Relaxed crystal structures

Fe2MnAl (Fm-3m), relaxed in OFR2:
{"group": "Fm-3m", "cell": {"a": 5.606}, "sites": [["Fe", "8c", 0.25, 0.25, 0.25], ["Mn", "4a", 0, 0, 0], ["Al", "4b", 0.5, 0.5, 0.5]]}
